Relaxed structures from a DFT study of these cases:
- (cyclopentadienyl)tris(dimethylamido)hafnium adsorbed on a full inhibitor layer of butyl(dimethylamino)dimethylsilane (bound by SiMe2(nBu)(NMe2) + H* → SiC6H15* + C2H7N; 2.1 per nm²) on amorphous SiO2 with 4.1 OH per nm²
- the reaction O-H* + HfCp(NMe2)3 → O-Hf(C5H5)(NMe2)2* + HNMe2 (HfCp(NMe2)3 = (cyclopentadienyl)tris(dimethylamido)hafnium) at a full inhibitor layer of butyl(dimethylamino)dimethylsilane (bound by SiMe2(nBu)(NMe2) + H* → SiC6H15* + C2H7N; 2.1 per nm²) on amorphous SiO2 with 4.1 OH per nm²
- the reaction O-[C6H15Si]* + HfCp(NMe2)3 → O-Hf(C5H5)(NMe2)2* + [C6H15Si]NMe2 (HfCp(NMe2)3 = (cyclopentadienyl)tris(dimethylamido)hafnium) at a full inhibitor layer of butyl(dimethylamino)dimethylsilane (bound by SiMe2(nBu)(NMe2) + H* → SiC6H15* + C2H7N; 2.1 per nm²) on amorphous SiO2 with 4.1 OH per nm²
- (cyclopentadienyl)tris(dimethylamido)hafnium adsorbed on a full inhibitor layer of butyl(dimethylamino)dimethylsilane (bound by SiMe2(nBu)(NMe2) + H* → SiC6H15* + C2H7N; 2.1 per nm²), less one molecule per cell, on amorphous SiO2 with 4.1 OH per nm²
- the reaction O-H* + HfCp(NMe2)3 → O-Hf(C5H5)(NMe2)2* + HNMe2 (HfCp(NMe2)3 = (cyclopentadienyl)tris(dimethylamido)hafnium) at a full inhibitor layer of butyl(dimethylamino)dimethylsilane (bound by SiMe2(nBu)(NMe2) + H* → SiC6H15* + C2H7N; 2.1 per nm²), less one molecule per cell, on amorphous SiO2 with 4.1 OH per nm²
- the reaction O-[C6H15Si]* + HfCp(NMe2)3 → O-Hf(C5H5)(NMe2)2* + [C6H15Si]NMe2 (HfCp(NMe2)3 = (cyclopentadienyl)tris(dimethylamido)hafnium) at a full inhibitor layer of butyl(dimethylamino)dimethylsilane (bound by SiMe2(nBu)(NMe2) + H* → SiC6H15* + C2H7N; 2.1 per nm²), less one molecule per cell, on amorphous SiO2 with 4.1 OH per nm²

They can include metastable forms and reference structures, such as a clean host or a free molecule. Learned potentials proposed many of the starting structures, and made any amorphous part.

A slab (C29H77HfN3O60Si32), relaxed in r2SCAN+rVV10 with the first 34 atoms held:
202
Lattice="12.0481 0 0 -0.1842 12.0409 0 0 0 32.5" pbc="T T F"
H 6.495 8.504 6
H 1.397 2.37 6.221
H 5.891 4.253 6.189
H 11.44 11.547 6.236
O 0.269 11.591 6.618
O 0.771 2.226 6.933
O 8.161 3.645 7.092
H 10.633 4.226 7.212
Si 6.606 3.958 7.436
Si 6.571 8.685 7.449
Si 0.771 0.764 7.654
O 7.192 10.182 7.744
H 2.94 4.14 7.884
Si 9.444 3.98 8.027
O 5.941 2.668 8.148
O 7.549 7.546 8.092
O 5.076 8.57 8.086
O 2.237 0.405 8.21
O 6.488 5.182 8.481
O 9.145 0.083 8.704
O 11.695 0.874 8.784
O 9.067 5.368 8.81
O 3.884 10.753 8.875
O 9.703 2.679 8.951
Si 7.654 6.183 8.968
Si 7.948 10.878 9.001
Si 3.326 0.06 9.347
Si 10.2 1.178 9.301
Si 4.285 9.267 9.312
O 8.806 9.659 9.647
O 2.968 8.441 9.835
O 6.863 11.426 10.101
O 5.329 9.28 10.562
O 2.308 11.819 10.685
Si 3.022 4.304 9.332
O 3.032 5.898 9.476
O 4.476 1.161 9.664
Si 5.368 2.513 9.666
O 4.385 3.741 9.994
O 1.802 3.62 10.152
O 7.311 6.463 10.52
Si 2.851 7.028 10.586
O 6.56 2.633 10.78
O 10.337 1.065 10.901
Si 9.188 9.477 11.218
O 1.404 6.801 11.283
O 11.736 3.233 11.54
O 10.668 10.024 11.473
O 4.125 7.046 11.604
Si 1.301 3.322 11.665
O 9.004 7.967 11.743
Si 7.092 11.487 11.709
O 9.081 3.149 11.845
Si 10.492 2.296 11.939
Si 4.964 8.414 11.924
O 7.968 0.855 12.022
Si 7.612 2.42 11.995
Si 7.652 7.093 11.965
Si 2.004 0.306 12.129
O 8.156 10.349 12.11
O 1.987 1.941 12.199
O 0.301 11.867 12.316
O 6.406 7.991 12.515
O 1.642 4.59 12.646
Si 1.128 6.14 12.746
O 5.855 11.352 12.738
Si 11.435 10.625 12.76
O 3.987 9.29 12.859
O 7.916 5.961 13.065
O 0.333 9.404 13.234
O 11.653 6.201 13.31
O 2.722 11.632 13.272
O 10.779 1.784 13.432
O 7.1 2.778 13.483
H 9.343 3.918 13.576
O 1.908 7.172 13.746
H 4.504 2.453 13.861
H 3.765 4.056 13.884
O 10.379 11.217 13.859
Si 3.366 10.302 13.961
Si 1.142 8.509 14.317
H 7.912 10.262 14.348
Si 5.945 11.325 14.4
Si 10.294 0.673 14.51
C 4.112 3.233 14.513
O 9.328 4.275 14.475
Si 8.552 5.697 14.533
O 8.735 0.991 14.771
H 2.218 2.243 14.769
O 6.218 0.79 14.946
Si 7.387 1.9 14.853
Si 11.24 6.585 14.867
O 9.642 6.861 14.889
O 2.292 9.491 14.874
O 7.122 10.333 14.893
O 4.542 10.756 14.95
H 4.944 3.608 15.116
H 4.56 6.505 15.136
H 5.513 8.002 15.062
O -0.004 7.949 15.317
C 2.987 2.712 15.392
H 2.078 4.632 15.516
O 7.434 5.602 15.682
C 5.095 7.249 15.733
O 11.68 5.417 15.842
O 11.112 0.79 15.877
H 7.418 3.788 16.045
H 1.236 11.361 16.027
H 3.36 1.92 16.055
O 7.312 2.829 16.159
C 2.329 3.817 16.207
H 0.492 2.685 16.307
H 10.447 9.715 16.298
H 4.368 7.758 16.373
Si 6.462 6.483 16.733
H 7.898 8.477 16.758
H 3.049 4.242 16.917
C 1.069 3.359 16.951
H 9.133 10.638 17.048
C 10.188 10.364 17.138
C 1.03 11.483 17.096
Si 11.258 11.886 17.216
Si -0.058 4.784 17.335
H 1.785 0.33 17.397
H 5.177 4.53 17.398
H 5.358 1.449 17.483
H 9.866 3.534 17.455
C 7.511 7.797 17.52
H 0.967 9.365 17.56
H 2.571 10.048 17.564
H 1.332 2.781 17.84
H 1.7 6.443 17.867
C 1.535 10.254 17.859
C 5.792 5.244 17.958
C 5.822 0.679 18.08
H 7.927 1.35 18.113
C 10.352 4.298 18.068
H 9.685 5.164 18.117
H 8.36 7.377 18.066
H 10.289 9.769 18.051
H 6.924 8.403 18.214
C 7.189 0.629 18.421
H 6.605 4.647 18.388
C 0.789 6.092 18.358
H 0.14 6.959 18.511
H 3.952 11.353 18.585
C 11.03 0.833 18.738
H 9.997 1.186 18.724
H 3.314 1.585 18.68
C 5.003 11.593 18.654
H 11.678 1.704 18.842
H 4.582 6.882 18.774
H 10.457 3.905 19.081
C 4.98 5.906 19.089
H 3.098 3.259 19.213
C 7.22 11.512 19.212
H 4.098 5.301 19.327
H 1.07 5.705 19.342
C 5.982 10.84 19.346
C 1.471 10.4 19.377
H 11.157 0.219 19.634
C 3.162 2.213 19.557
H 8.174 2.922 19.567
H 8.165 11.197 19.631
H 0.425 10.408 19.705
H 1.883 11.374 19.668
H 1.842 8.306 19.819
H 3.286 9.314 19.829
H 5.81 9.933 19.908
H 2.177 1.961 19.986
H 6.734 6.607 20.123
C 2.226 9.29 20.097
C 5.796 6.094 20.364
N 4.22 2.039 20.518
Hf 5.936 0.937 20.627
C 8.337 2.995 20.642
H 6.079 5.104 20.74
H 9.379 2.697 20.847
H 8.253 4.061 20.91
H 4.812 7.881 21.106
H 2.155 9.387 21.181
N 7.394 2.184 21.382
H 3.964 3.969 21.362
C 5.047 6.867 21.44
C 4.002 2.911 21.662
H 4.098 6.382 21.686
H 3.053 2.678 22.168
N 5.338 11.852 22.271
H 3.447 0.057 22.391
H 4.801 2.807 22.401
H 5.629 6.944 22.36
H 7.367 11.304 22.37
H 6.235 9.958 22.621
H 3.821 10.443 22.704
C 7.58 2.405 22.805
C 6.402 11.031 22.811
C 4.059 11.508 22.849
H 8.61 2.172 23.117
H 7.397 3.458 23.074
H 6.901 1.783 23.389
H 6.497 11.159 23.9
H 4.045 11.694 23.934

A slab (C29H77HfN3O60Si32), relaxed in r2SCAN+rVV10 with the first 34 atoms held:
202
Lattice="12.0481 0 0 -0.1842 12.0409 0 0 0 32.5" pbc="T T F"
H 6.495 8.504 6
H 1.397 2.37 6.221
H 5.891 4.253 6.189
H 11.44 11.547 6.236
O 0.269 11.591 6.618
O 0.771 2.226 6.933
O 8.161 3.645 7.092
H 10.633 4.226 7.212
Si 6.606 3.958 7.436
Si 6.571 8.685 7.449
Si 0.771 0.764 7.654
O 7.192 10.182 7.744
H 2.94 4.14 7.884
Si 9.444 3.98 8.027
O 5.941 2.668 8.148
O 7.549 7.546 8.092
O 5.076 8.57 8.086
O 2.237 0.405 8.21
O 6.488 5.182 8.481
O 9.145 0.083 8.704
O 11.695 0.874 8.784
O 9.067 5.368 8.81
O 3.884 10.753 8.875
O 9.703 2.679 8.951
Si 7.654 6.183 8.968
Si 7.948 10.878 9.001
Si 3.326 0.06 9.347
Si 10.2 1.178 9.301
Si 4.285 9.267 9.312
O 8.806 9.659 9.647
O 2.968 8.441 9.835
O 6.863 11.426 10.101
O 5.329 9.28 10.562
O 2.308 11.819 10.685
Si 3.012 4.301 9.331
O 3.009 5.895 9.486
O 4.471 1.163 9.66
Si 5.364 2.514 9.668
O 4.378 3.744 9.989
O 1.792 3.611 10.147
O 7.306 6.46 10.518
Si 2.844 7.031 10.589
O 6.528 2.618 10.806
O 10.352 1.09 10.902
Si 9.179 9.467 11.217
O 1.398 6.825 11.299
O 11.716 3.28 11.543
O 10.664 10.006 11.459
O 4.118 7.046 11.606
Si 1.279 3.33 11.658
Si 7.097 11.499 11.705
O 9.048 3.165 11.76
O 8.998 7.959 11.751
Si 10.456 2.35 11.927
Si 4.969 8.408 11.923
O 7.978 0.858 12.032
Si 7.617 2.43 11.997
Si 7.658 7.064 11.967
Si 1.996 0.311 12.123
O 8.146 10.344 12.109
O 1.955 1.944 12.199
O 0.304 11.847 12.308
O 6.405 7.958 12.52
O 1.646 4.6 12.636
Si 11.434 10.609 12.74
O 5.848 11.373 12.727
Si 1.135 6.146 12.752
O 3.994 9.288 12.865
O 7.952 5.907 13.039
O 0.323 9.381 13.22
O 11.665 6.193 13.338
O 2.726 11.644 13.264
O 10.775 1.798 13.406
O 7.129 2.761 13.504
H 3.772 3.93 13.657
H 4.538 2.346 13.797
O 1.909 7.176 13.766
O 10.376 11.202 13.833
Si 3.363 10.314 13.952
Si 1.14 8.518 14.317
H 7.888 10.219 14.282
C 4.164 3.197 14.365
Si 5.948 11.319 14.383
Si 10.329 0.667 14.469
O 9.367 4.237 14.499
Si 8.571 5.655 14.51
O 8.779 0.969 14.797
O 7.107 10.29 14.843
Si 7.431 1.881 14.862
H 2.313 2.205 14.866
H 5.017 3.657 14.871
Si 11.233 6.608 14.875
O 9.633 6.851 14.874
H 5.347 7.843 14.876
O 2.275 9.52 14.874
O 4.54 10.766 14.943
O 6.266 0.76 14.985
H 4.446 6.32 14.988
H 10.125 4.17 15.095
H 2.088 4.645 15.279
O -0.006 7.959 15.33
C 3.103 2.777 15.368
O 7.4 5.583 15.613
C 4.954 7.095 15.567
O 11.215 0.765 15.806
O 11.599 5.411 15.885
H 3.542 2.106 16.115
H 7.416 3.757 16.053
C 2.469 3.974 16.06
O 7.371 2.797 16.181
H 4.211 7.595 16.195
H 9.702 9.942 16.55
H 0.702 2.839 16.589
H 3.242 4.546 16.586
Si 6.35 6.442 16.599
H 7.579 8.583 16.607
H 2.157 0.289 16.749
H 0.557 10.288 16.729
H 8.569 11.252 16.891
C 1.339 3.616 17.034
H 2.112 6.748 17.105
C 9.505 10.79 17.212
H 4.668 0.216 17.291
H 3.078 10.164 17.333
Si 10.929 11.986 17.26
H 5.467 4.292 17.401
Si 0.279 5.108 17.366
C 7.291 7.849 17.362
C 0.453 11.02 17.538
C 1.75 11.814 17.69
C 1.332 6.566 17.848
C 5.816 5.207 17.896
H 8.194 7.509 17.876
H 1.749 3.186 17.955
H 0.746 7.48 17.956
H 6.663 8.369 18.091
C 2.945 10.95 18.083
H 10.272 4.037 18.212
H 9.341 10.398 18.22
C 4.233 11.751 18.226
H 7.848 4.582 18.325
H 1.807 0.564 18.44
H 9.895 1.747 18.399
H 4.951 5.605 18.442
H 0.28 10.414 18.441
H 5.078 11.11 18.489
C 10.826 1.207 18.593
C 10.931 4.835 18.56
H 11.635 1.937 18.662
H 10.337 5.746 18.664
H 1.821 6.369 18.807
C 6.942 4.865 18.877
H 4.322 0.473 19.004
H 10.388 8.632 18.986
H 2.716 10.44 19.029
H 6.399 2.831 19.286
H 7.211 5.763 19.447
H 7.353 10.53 19.404
H 10.727 0.716 19.564
H 11.283 4.566 19.559
C 6.606 3.745 19.853
C 10.647 8.246 19.962
H 0.698 8.943 20.244
H 7.644 8.989 20.225
H 8.399 0.521 20.302
H 8.65 3.204 20.341
H 5.681 3.997 20.385
C 7.495 10.055 20.387
H 0.311 11.24 20.476
H 8.799 7.157 20.58
C 11.884 8.414 20.623
C 9.807 7.474 20.802
C 7.73 3.501 20.852
H 6.551 10.183 20.941
N 8.608 10.643 21.104
C 8.558 0.026 21.271
H 0.558 0.728 21.348
H 7.951 4.41 21.419
C 0.449 11.677 21.466
H 7.476 2.716 21.566
H 9.401 0.509 21.768
H 1.479 11.458 21.792
H 7.654 0.211 21.873
C 11.81 7.743 21.869
C 10.529 7.159 21.976
Hf 10.166 9.69 22.024
N 11.511 11.185 22.407
H 0.549 7.698 22.607
H 10.155 6.594 22.816
H 7.496 10.298 23.524
H 11.695 0.914 23.564
C 11.657 11.87 23.678
N 9.368 9.427 23.877
H 0.615 11.727 24.101
C 8.036 9.783 24.318
H 10.926 11.504 24.399
H 11.111 8.497 24.607
H 7.453 8.896 24.611
C 10.098 8.753 24.93
H 9.6 7.824 25.248
H 8.072 10.446 25.196
H 10.192 9.391 25.821

A slab (C29H77HfN3O60Si32), relaxed in r2SCAN+rVV10 with the first 34 atoms held:
202
Lattice="12.0481 0 0 -0.1842 12.0409 0 0 0 32.5" pbc="T T F"
H 6.495 8.504 6
H 1.397 2.37 6.221
H 5.891 4.253 6.189
H 11.44 11.547 6.236
O 0.269 11.591 6.618
O 0.771 2.226 6.933
O 8.161 3.645 7.092
H 10.633 4.226 7.212
Si 6.606 3.958 7.436
Si 6.571 8.685 7.449
Si 0.771 0.764 7.654
O 7.192 10.182 7.744
H 2.94 4.14 7.884
Si 9.444 3.98 8.027
O 5.941 2.668 8.148
O 7.549 7.546 8.092
O 5.076 8.57 8.086
O 2.237 0.405 8.21
O 6.488 5.182 8.481
O 9.145 0.083 8.704
O 11.695 0.874 8.784
O 9.067 5.368 8.81
O 3.884 10.753 8.875
O 9.703 2.679 8.951
Si 7.654 6.183 8.968
Si 7.948 10.878 9.001
Si 3.326 0.06 9.347
Si 10.2 1.178 9.301
Si 4.285 9.267 9.312
O 8.806 9.659 9.647
O 2.968 8.441 9.835
O 6.863 11.426 10.101
O 5.329 9.28 10.562
O 2.308 11.819 10.685
Si 3.021 4.3 9.333
O 3.024 5.895 9.473
O 4.476 1.161 9.663
Si 5.369 2.512 9.666
O 4.388 3.742 9.995
O 1.806 3.605 10.153
O 7.31 6.464 10.52
Si 2.852 7.025 10.583
O 6.566 2.627 10.773
O 10.345 1.073 10.902
Si 9.191 9.478 11.217
O 1.407 6.797 11.287
O 10.67 10.025 11.479
O 11.743 3.241 11.553
O 4.131 7.04 11.594
Si 1.311 3.316 11.672
O 9.01 7.967 11.738
Si 7.091 11.488 11.709
Si 10.496 2.303 11.943
O 9.079 3.149 11.856
Si 4.965 8.409 11.921
O 7.976 0.853 12.02
Si 7.609 2.416 11.996
Si 7.657 7.095 11.961
Si 2.008 0.296 12.136
O 8.152 10.345 12.109
O 1.987 1.931 12.209
O 0.311 11.844 12.336
O 6.407 7.988 12.516
O 1.677 4.583 12.645
Si 1.152 6.129 12.75
O 5.854 11.358 12.739
Si 11.425 10.617 12.779
O 3.983 9.277 12.857
O 7.936 5.967 13.06
O 11.681 6.164 13.326
O 0.29 9.382 13.282
O 2.735 11.624 13.273
O 10.784 1.786 13.434
O 7.068 2.768 13.474
H 9.317 3.903 13.578
O 1.926 7.175 13.739
O 10.356 11.225 13.856
H 4.356 2.567 14.028
Si 3.369 10.291 13.963
H 3.766 4.218 14.23
Si 1.143 8.49 14.337
H 7.908 10.259 14.296
Si 5.948 11.326 14.402
Si 10.284 0.682 14.512
O 9.308 4.262 14.477
Si 8.561 5.699 14.531
O 8.729 1.018 14.776
C 4.024 3.3 14.765
Si 7.366 1.91 14.857
H 2.017 2.53 14.887
Si 11.269 6.529 14.886
O 9.675 6.832 14.906
O 2.287 9.491 14.878
O 7.144 10.346 14.877
O 4.552 10.734 14.947
O 6.21 0.787 14.961
H 5.422 7.931 15.031
H 4.458 6.468 15.317
H 4.874 3.518 15.418
O 0.035 7.884 15.353
C 2.839 2.788 15.567
O 7.424 5.636 15.665
O 11.694 5.335 15.844
C 5.056 7.245 15.799
O 11.112 0.783 15.875
H 7.407 3.821 16.008
H 2.183 4.761 16.029
H 3.108 1.859 16.085
O 7.289 2.867 16.139
H 1.234 11.378 16.123
H 10.511 9.647 16.244
H 4.399 7.821 16.459
H 0.516 2.618 16.645
C 2.321 3.814 16.57
Si 6.498 6.54 16.734
H 7.729 8.687 16.713
H 9.113 10.576 16.802
C 10.15 10.313 17.031
C 0.968 11.463 17.183
Si 11.188 11.848 17.209
C 1.01 3.384 17.256
H 9.743 3.44 17.304
H 3.091 4.016 17.327
Si 11.829 4.773 17.397
C 7.577 7.881 17.432
H 1.685 0.312 17.543
H 0.865 9.341 17.617
H 5.605 4.432 17.681
H 8.556 7.488 17.72
H 2.482 9.994 17.656
H 5.118 2.102 17.87
H 9.437 5.069 17.916
C 1.445 10.216 17.937
H 3.54 11.844 17.873
C 10.137 4.228 17.952
H 10.142 9.741 17.964
C 5.516 1.114 18.051
C 5.966 5.38 18.094
H 1.395 6.507 18.117
C 4.597 11.947 18.056
H 1.205 2.919 18.226
C 6.868 0.805 18.312
H 7.12 8.316 18.324
C 5.496 10.887 18.309
H 7.671 1.523 18.369
C 0.406 6.178 18.449
H 11.785 7.042 18.392
H 5.234 9.841 18.379
H 3.933 6.01 18.465
C 6.787 11.442 18.476
H 9.793 1.064 18.638
C 10.836 0.75 18.723
H 6.854 5.127 18.69
H 7.694 10.899 18.701
H 11.444 1.641 18.884
H 10.146 3.853 18.978
C 4.893 6.004 18.996
H 2.957 1.584 19.073
H 5.123 7.059 19.201
H 0.483 5.886 19.499
C 1.365 10.348 19.454
H 10.922 0.123 19.614
H 0.315 10.409 19.764
H 1.828 11.294 19.758
H 1.648 8.234 19.868
H 3.125 9.201 19.973
C 2.881 1.885 20.118
H 2.793 2.984 20.146
H 4.595 4.21 20.145
C 2.051 9.2 20.181
C 4.727 5.283 20.33
Hf 5.66 0.272 20.423
H 6.79 3.005 20.427
H 6.765 9.416 20.394
H 1.932 1.486 20.514
H 2.617 5.685 20.61
H 8.504 2.645 20.714
N 4.018 1.426 20.88
H 5.659 5.376 20.901
C 3.561 5.826 21.144
H 5.434 8.481 21.107
C 7.492 2.578 21.151
H 3.674 6.898 21.326
H 1.926 9.28 21.262
C 6.11 9.339 21.263
N 7.133 1.216 21.481
N 5.378 10.565 21.479
H 9.09 0.622 22.044
H 7.479 3.227 22.041
H 3.474 5.331 22.112
H 6.741 9.09 22.131
C 3.928 1.925 22.245
H 3.86 3.023 22.262
C 8.058 0.646 22.434
H 3.882 9.587 22.612
C 4.56 10.452 22.672
H 7.581 11.666 22.684
H 3.035 1.536 22.76
H 4.808 1.639 22.826
H 3.944 11.342 22.815
H 8.086 1.232 23.367
H 5.178 10.317 23.574

A slab (C18H54O60Si32), relaxed in r2SCAN+rVV10 with the first 34 atoms held:
164
Lattice="12.0481 0 0 -0.1842 12.0409 0 0 0 30" pbc="T T F"
H 6.495 8.504 6
H 1.397 2.37 6.221
H 5.891 4.253 6.189
H 11.44 11.547 6.236
O 0.269 11.591 6.618
O 0.771 2.226 6.933
O 8.161 3.645 7.092
H 10.633 4.226 7.212
Si 6.606 3.958 7.436
Si 6.571 8.685 7.449
Si 0.771 0.764 7.654
O 7.192 10.182 7.744
H 2.94 4.14 7.884
Si 9.444 3.98 8.027
O 5.941 2.668 8.148
O 7.549 7.546 8.092
O 5.076 8.57 8.086
O 2.237 0.405 8.21
O 6.488 5.182 8.481
O 9.145 0.083 8.704
O 11.695 0.874 8.784
O 9.067 5.368 8.81
O 3.884 10.753 8.875
O 9.703 2.679 8.951
Si 7.654 6.183 8.968
Si 7.948 10.878 9.001
Si 3.326 0.06 9.346
Si 10.2 1.178 9.301
Si 4.285 9.267 9.312
O 8.806 9.659 9.647
O 2.968 8.441 9.835
O 6.863 11.426 10.101
O 5.329 9.28 10.562
O 2.308 11.819 10.685
Si 3.023 4.301 9.332
O 3.03 5.895 9.474
O 4.476 1.161 9.663
Si 5.37 2.512 9.668
O 4.389 3.742 9.993
O 1.807 3.61 10.153
O 7.309 6.462 10.52
Si 2.85 7.026 10.583
O 6.556 2.624 10.789
O 10.339 1.071 10.9
Si 9.187 9.474 11.218
O 1.403 6.8 11.278
O 11.735 3.241 11.538
O 10.665 10.024 11.474
O 4.124 7.044 11.601
Si 1.302 3.319 11.667
O 9.004 7.964 11.741
Si 7.094 11.487 11.708
Si 10.489 2.304 11.936
O 9.073 3.151 11.853
Si 4.963 8.412 11.922
O 7.979 0.85 12.021
Si 7.608 2.412 12.007
Si 7.651 7.091 11.964
Si 2.005 0.303 12.131
O 8.15 10.342 12.11
O 1.982 1.937 12.208
O 0.305 11.855 12.319
O 6.404 7.989 12.514
O 1.653 4.589 12.642
Si 1.134 6.136 12.74
O 5.855 11.365 12.739
Si 11.432 10.619 12.764
O 3.984 9.287 12.856
O 7.918 5.959 13.063
O 0.316 9.391 13.245
O 11.659 6.188 13.305
O 2.726 11.63 13.272
O 10.78 1.789 13.425
O 7.09 2.749 13.498
H 9.324 3.905 13.59
O 1.913 7.173 13.737
O 10.376 11.218 13.857
H 4.485 2.516 14
H 3.735 4.112 13.976
Si 3.363 10.297 13.961
Si 1.14 8.5 14.32
H 7.908 10.242 14.319
Si 5.948 11.315 14.398
Si 10.307 0.678 14.506
O 9.303 4.263 14.487
Si 8.546 5.696 14.534
C 4.107 3.321 14.631
O 8.748 0.987 14.783
Si 7.391 1.885 14.877
Si 11.246 6.56 14.863
O 9.651 6.847 14.888
O 2.282 9.494 14.875
O 7.124 10.314 14.876
O 4.545 10.743 14.948
O 6.232 0.763 14.988
H 2.237 2.313 14.98
H 5.461 7.969 14.997
H 4.518 6.472 15.134
H 4.954 3.724 15.192
O 0.009 7.917 15.324
C 3.013 2.824 15.563
H 2.045 4.718 15.618
O 7.425 5.626 15.68
C 5.056 7.237 15.699
O 11.679 5.374 15.826
O 11.157 0.804 15.851
H 7.446 3.757 16.089
H 1.359 11.55 16.09
O 7.314 2.803 16.186
H 3.42 2.075 16.252
C 2.351 3.955 16.344
H 4.335 7.762 16.332
H 10.612 9.71 16.289
H 0.618 2.698 16.629
Si 6.442 6.518 16.706
H 7.872 8.525 16.696
H 3.086 4.442 16.995
H 9.253 10.581 17.01
C 10.317 10.353 17.12
C 1.137 3.499 17.17
C 1.105 11.631 17.153
Si 11.307 11.929 17.209
H 9.859 3.523 17.425
Si 11.934 4.863 17.378
H 1.798 0.498 17.499
H 5.347 4.462 17.473
C 7.474 7.862 17.467
H 1.159 9.501 17.549
H 2.716 10.29 17.66
C 1.654 10.414 17.903
C 10.279 4.325 18.037
H 9.582 5.169 18.003
C 5.84 5.3 17.982
H 1.528 6.622 17.971
H 8.315 7.456 18.035
H 10.429 9.773 18.04
H 1.454 3.069 18.127
H 6.877 8.477 18.145
H 11.931 7.16 18.31
C 0.557 6.3 18.357
H 6.709 4.861 18.488
H 4.043 6.392 18.519
H 9.889 1.151 18.599
C 10.942 0.872 18.69
H 11.523 1.788 18.803
C 4.893 5.911 19.02
H 10.325 3.977 19.07
H 0.684 6.032 19.409
C 1.504 10.504 19.418
H 3.785 4.13 19.478
H 11.057 0.288 19.605
H 5.407 6.71 19.569
H 0.441 10.508 19.685
H 1.809 8.396 19.811
H 1.907 11.463 19.763
H 3.276 9.364 19.924
C 4.358 4.892 20.02
C 2.204 9.359 20.139
H 5.203 4.366 20.479
H 2.646 6.057 20.662
C 3.495 5.527 21.101
H 2.08 9.423 21.221
H 4.067 6.256 21.679
H 3.103 4.783 21.795

A slab (C18H54O60Si32), relaxed in r2SCAN+rVV10 with the first 34 atoms held:
164
Lattice="12.0481 0 0 -0.1842 12.0409 0 0 0 30" pbc="T T F"
H 6.495 8.504 6
H 1.397 2.37 6.221
H 5.891 4.253 6.189
H 11.44 11.547 6.236
O 0.269 11.591 6.618
O 0.771 2.226 6.933
O 8.161 3.645 7.092
H 10.633 4.226 7.212
Si 6.606 3.958 7.436
Si 6.571 8.685 7.449
Si 0.771 0.764 7.654
O 7.192 10.182 7.744
H 2.94 4.14 7.884
Si 9.444 3.98 8.027
O 5.941 2.668 8.148
O 7.549 7.546 8.092
O 5.076 8.57 8.086
O 2.237 0.405 8.21
O 6.488 5.182 8.481
O 9.145 0.083 8.704
O 11.695 0.874 8.784
O 9.067 5.368 8.81
O 3.884 10.753 8.875
O 9.703 2.679 8.951
Si 7.654 6.183 8.968
Si 7.948 10.878 9.001
Si 3.326 0.06 9.346
Si 10.2 1.178 9.301
Si 4.285 9.267 9.312
O 8.806 9.659 9.647
O 2.968 8.441 9.835
O 6.863 11.426 10.101
O 5.329 9.28 10.562
O 2.308 11.819 10.685
Si 3.022 4.302 9.332
O 3.026 5.896 9.477
O 4.475 1.162 9.664
Si 5.368 2.513 9.667
O 4.386 3.743 9.993
O 1.804 3.612 10.151
O 7.31 6.462 10.521
Si 2.848 7.028 10.585
O 6.553 2.628 10.79
O 10.338 1.071 10.899
Si 9.187 9.474 11.218
O 1.401 6.804 11.284
O 11.732 3.247 11.532
O 10.668 10.019 11.473
O 4.122 7.045 11.603
Si 1.298 3.322 11.663
O 9.001 7.965 11.744
Si 7.096 11.488 11.708
O 9.071 3.156 11.848
Si 10.487 2.31 11.929
Si 4.962 8.413 11.923
O 7.978 0.853 12.017
Si 7.607 2.414 12.004
Si 7.649 7.091 11.966
Si 2.003 0.305 12.13
O 8.155 10.347 12.11
O 1.977 1.939 12.204
O 0.304 11.858 12.315
O 6.401 7.987 12.518
O 1.647 4.59 12.642
Si 1.132 6.138 12.745
O 5.859 11.364 12.741
Si 11.436 10.618 12.759
O 3.983 9.289 12.858
O 7.918 5.962 13.068
O 0.327 9.395 13.239
O 11.659 6.188 13.315
O 2.724 11.633 13.273
O 10.778 1.794 13.417
O 7.097 2.749 13.498
H 9.33 3.912 13.595
O 1.912 7.172 13.746
H 4.464 2.426 13.905
H 3.747 4.038 13.87
O 10.383 11.216 13.857
Si 3.362 10.3 13.962
Si 1.142 8.505 14.322
H 7.928 10.27 14.361
Si 5.95 11.313 14.4
Si 10.311 0.679 14.496
C 4.103 3.243 14.53
O 9.307 4.27 14.493
Si 8.545 5.701 14.54
O 8.75 0.971 14.771
Si 7.399 1.878 14.871
H 2.206 2.288 14.899
Si 11.246 6.569 14.872
O 9.65 6.852 14.894
O 2.284 9.497 14.88
O 7.119 10.307 14.884
O 4.546 10.743 14.948
O 6.236 0.762 14.989
H 4.958 3.635 15.087
H 5.397 7.952 15.082
H 4.49 6.432 15.222
O 0.005 7.931 15.324
C 3.003 2.779 15.471
H 2.072 4.691 15.529
O 7.423 5.627 15.686
O 11.161 0.821 15.838
O 11.683 5.395 15.847
C 5.026 7.201 15.785
H 7.471 3.749 16.082
H 1.36 11.555 16.091
H 3.397 2.021 16.159
O 7.338 2.795 16.183
C 2.388 3.932 16.255
H 10.648 9.724 16.319
H 4.309 7.701 16.443
H 0.626 2.734 16.612
H 7.972 8.422 16.649
Si 6.451 6.497 16.747
H 3.156 4.412 16.871
H 9.269 10.592 17.008
C 1.195 3.515 17.131
C 10.335 10.379 17.135
C 1.109 11.677 17.151
Si 11.31 11.965 17.207
H 5.558 4.346 17.382
Si 0.004 4.923 17.39
H 1.797 0.559 17.461
C 7.507 7.853 17.457
H 9.932 3.68 17.603
H 1.177 9.563 17.622
H 1.687 6.708 17.737
H 2.726 10.37 17.735
C 5.911 5.197 17.977
H 6.916 8.556 18.047
C 1.658 10.493 17.951
H 1.538 3.075 18.073
H 8.301 7.46 18.096
H 10.442 9.815 18.066
C 10.435 4.456 18.186
H 9.779 5.332 18.21
C 0.795 6.364 18.268
H 0.106 7.211 18.333
H 9.895 1.255 18.528
H 6.808 4.828 18.493
H 3.915 5.86 18.506
C 10.929 0.928 18.668
H 11.546 1.816 18.81
C 4.841 5.562 19.012
H 10.545 4.095 19.21
H 1.094 6.094 19.285
H 5.281 7.626 19.456
C 1.473 10.644 19.457
H 10.972 0.34 19.587
H 4.587 4.666 19.59
H 0.404 10.678 19.695
H 1.884 11.61 19.775
H 1.717 8.551 19.941
C 5.245 6.667 19.984
H 3.206 9.485 20.048
C 2.13 9.517 20.239
H 6.262 6.48 20.345
H 3.261 6.906 20.822
C 4.289 6.767 21.164
H 1.985 9.626 21.315
H 4.317 5.853 21.763
H 4.535 7.605 21.818
